Relaxed structures: Cmcm BaZnOS(010) on Pm-3m BaSnO3(110)

3 cells of BaZnOS(010) on 3 of BaSnO3(110), with [10-1] along [1-11]; the film is strained by +4.9% and −4.3% in the plane and −1.1% along its normal. The learned potential PET-MAD placed the film on the substrate, for up to three pairs of terminations. DFT then relaxed up to 6 Å on each side of the interface, with the rest of the substrate held and the rest of the film rigid, and the same atoms of each slab alone.

The interface (39 Ba, 81 O, 18 S, 21 Sn and 18 Zn atoms), relaxed in r2SCAN+rVV10:
177
Lattice="4.1233 5.8312 0 -8.2465 5.8312 0 0 0 51.84" pbc="T T F"
O -6.184 4.471 6.539
O -2.061 4.47 6.539
O 2.063 4.471 6.539
Ba -4.122 5.684 7.548
Ba 0.001 5.684 7.548
Ba -4.122 11.515 7.548
O 0.001 2.621 7.691
O -4.122 8.452 7.691
O 0.001 8.452 7.691
Sn -2.06 2.974 7.789
Sn 2.063 2.974 7.789
Sn -2.06 8.805 7.789
O -6.185 7.136 8.987
O -2.061 7.136 8.987
O 2.062 7.136 8.987
O -2.065 4.23 9.36
O 2.058 4.23 9.36
O -2.065 10.061 9.36
O -0.001 0.017 10.619
Sn -6.185 5.826 10.623
O -4.124 5.848 10.619
Sn -2.062 5.826 10.623
O -0.001 5.848 10.619
Sn 2.061 5.826 10.623
Ba -0.002 2.889 10.669
Ba -4.126 8.72 10.669
Ba -0.003 8.72 10.669
O -2.062 1.458 12.092
O -6.185 4.373 12.092
O -2.062 4.373 12.092
O 2.062 4.373 12.092
O -6.185 7.289 12.092
O -2.062 7.289 12.092
Ba 0 0 13.549
O -4.123 2.916 13.549
Sn -2.062 2.916 13.549
O 0 2.916 13.549
Sn 2.062 2.916 13.549
Ba -4.123 5.831 13.549
Ba 0 5.831 13.549
O -4.123 8.747 13.549
Sn -2.062 8.747 13.549
O -2.062 1.458 15.007
O -6.185 4.373 15.007
O -2.062 4.373 15.007
O 2.062 4.373 15.007
O -6.185 7.289 15.007
O -2.062 7.289 15.007
O 0 0 16.465
Ba -4.123 2.916 16.465
Ba 0 2.916 16.465
Sn -6.185 5.831 16.465
O -4.123 5.831 16.465
Sn -2.062 5.831 16.465
O 0 5.831 16.465
Sn 2.062 5.831 16.465
Ba -4.123 8.747 16.465
O -2.062 1.458 17.923
O -6.185 4.373 17.923
O -2.062 4.373 17.923
O 2.062 4.373 17.923
O -6.185 7.289 17.923
O -2.062 7.289 17.923
Ba 0 0 19.381
O -4.123 2.916 19.381
Sn -2.062 2.916 19.381
O 0 2.916 19.381
Sn 2.062 2.916 19.381
Ba -4.123 5.831 19.381
Ba 0 5.831 19.381
O -4.123 8.747 19.381
Sn -2.062 8.747 19.381
O -2.062 1.458 20.838
O -6.185 4.373 20.838
O -2.062 4.373 20.838
O 2.062 4.373 20.838
O -6.185 7.289 20.838
O -2.062 7.289 20.838
Ba -0.028 8.745 22.249
O -0.001 0.022 22.274
Ba 0.034 2.92 22.292
Sn -6.186 5.847 22.297
O -4.134 5.835 22.288
Sn 2.053 5.824 22.302
Sn -2.066 5.856 22.29
O -0.003 5.866 22.311
Ba -4.145 8.732 22.334
O 2.08 4.283 23.638
O -2.075 4.358 23.625
O -2.091 10.181 23.722
O -6.166 7.283 23.825
O -2.141 7.195 23.891
O 2.092 7.184 23.89
O -0.029 8.56 24.924
O -0.055 2.933 25.098
Sn -2.117 3.005 25.071
Ba -8.171 5.806 25.09
Ba -4.193 5.791 25.197
Sn 2.067 3.029 25.307
Ba -0.036 5.737 25.301
O -4.096 8.555 25.275
Sn -2.049 8.785 25.255
O 2.29 4.734 26.353
O -2.453 4.27 26.522
O -6.218 4.471 26.603
S -6.459 7.22 27.262
S -1.361 7.745 27.657
S 0.013 4.348 28.188
Zn -1.942 9.973 28.54
Ba 2.844 5.211 28.781
Ba -2.737 3.374 28.885
Zn 0.791 2.442 28.991
Zn -0.656 6.205 29.116
Ba -4.039 7.254 29.066
O -4.784 4.805 29.969
O -3.371 9.713 29.971
O -0.559 1.651 30.134
O 0.692 6.887 30.32
O -6.098 8.639 30.349
O -2.064 5.878 30.392
Zn -1.944 1.4 31.482
Zn -3.465 5.248 31.51
Ba -6.807 6.247 31.486
Zn -4.684 9.252 31.483
Ba 0.093 4.346 31.562
Ba -1.306 8.224 31.55
S -4.075 7.254 32.646
S -2.672 3.362 32.656
S 2.855 5.302 32.687
S 0.762 2.393 34.081
S -6.11 4.336 34.081
S -0.612 6.28 34.081
Ba -1.985 1.421 35.224
Ba -3.36 5.308 35.224
Ba -4.734 9.195 35.224
Zn 0.077 4.337 35.254
Zn -6.795 6.281 35.254
Zn -1.297 8.225 35.254
O -4.046 2.88 36.545
O 1.452 4.824 36.545
O -5.42 6.768 36.545
O -1.292 3.846 36.552
O -8.165 5.79 36.552
O -2.667 7.733 36.552
Zn -2.671 3.365 37.842
Zn 2.826 5.309 37.842
Zn -4.046 7.252 37.842
Ba 0.765 2.39 37.871
Ba -6.107 4.334 37.871
Ba -0.61 6.278 37.871
S -1.986 1.421 39.015
S -3.361 5.309 39.015
S -4.735 9.196 39.015
S 0.075 4.336 40.433
S -6.797 6.28 40.433
S -1.3 8.224 40.433
Zn 0.76 2.393 41.567
Ba -2.674 3.367 41.599
Zn -6.112 4.337 41.567
Ba 2.823 5.311 41.599
Zn -0.614 6.281 41.567
Ba -4.049 7.255 41.599
O -0.598 1.909 42.882
O -4.763 4.812 42.895
O -1.973 5.797 42.882
O 0.734 6.756 42.895
O -6.138 8.7 42.895
O -3.347 9.684 42.882
Ba 0.076 4.332 44.118
Ba -6.796 6.276 44.118
Ba -1.299 8.22 44.118
Zn -1.989 1.421 44.201
Zn -3.363 5.309 44.201
Zn -4.737 9.196 44.201
S -2.676 3.365 45.314
S 2.822 5.309 45.314
S -4.05 7.253 45.314

The strained slab of Cmcm BaZnOS(010) alone (18 Ba, 18 O, 18 S and 18 Zn atoms), relaxed in r2SCAN+rVV10:
72
Lattice="4.1233 5.8312 0 -8.2465 5.8312 0 0 0 30.72" pbc="T T F"
S -0.03 4.555 6.606
S -6.903 6.499 6.605
S -1.404 8.443 6.606
Zn 0.657 2.611 7.707
Zn -6.215 4.556 7.707
Zn -0.717 6.499 7.707
Ba -2.778 3.583 7.79
Ba 2.719 5.527 7.79
Ba -4.153 7.469 7.788
O -0.74 2.117 9.024
O 2.055 3.104 9.025
O -4.817 5.051 9.024
O -2.114 6.006 9.025
O 0.68 6.992 9.025
O -3.488 9.892 9.025
Zn -2.091 1.639 10.348
Ba -0.03 4.556 10.307
Zn -3.466 5.528 10.348
Ba -6.902 6.499 10.307
Ba -1.405 8.443 10.307
Zn -4.84 9.414 10.348
S -2.779 3.584 11.489
S 2.719 5.527 11.49
S -4.153 7.471 11.491
S 0.658 2.612 12.883
S -6.215 4.556 12.883
S -0.717 6.499 12.883
Ba -2.09 1.64 14.026
Ba -3.464 5.527 14.026
Ba -4.839 9.415 14.026
Zn -0.028 4.557 14.055
Zn -6.9 6.5 14.055
Zn -1.402 8.444 14.055
O -4.15 3.099 15.347
O 1.347 5.043 15.347
O -5.525 6.987 15.347
O -0.023 0.178 15.353
O -1.397 4.065 15.353
O -2.771 7.953 15.353
Zn -2.776 3.584 16.643
Zn 2.722 5.528 16.643
Zn -4.151 7.472 16.643
Ba 0.66 2.61 16.673
Ba -6.212 4.553 16.673
Ba -0.714 6.497 16.673
S -2.091 1.641 17.816
S -3.465 5.528 17.816
S -4.84 9.416 17.816
S -0.03 4.556 19.234
S -6.902 6.499 19.234
S -1.404 8.443 19.234
Zn 0.656 2.613 20.368
Ba -2.779 3.586 20.401
Zn -6.216 4.556 20.368
Ba 2.719 5.53 20.401
Zn -0.719 6.5 20.368
Ba -4.154 7.474 20.401
O -0.703 2.128 21.684
O 2.004 3.088 21.696
O -4.868 5.031 21.696
O -2.077 6.016 21.684
O 0.63 6.975 21.696
O -3.452 9.903 21.684
Ba -0.029 4.552 22.919
Ba -6.901 6.495 22.919
Ba -1.403 8.439 22.919
Zn -2.093 1.641 23.003
Zn -3.468 5.528 23.003
Zn -4.842 9.415 23.003
S -2.78 3.585 24.116
S 2.717 5.529 24.116
S -4.155 7.472 24.116
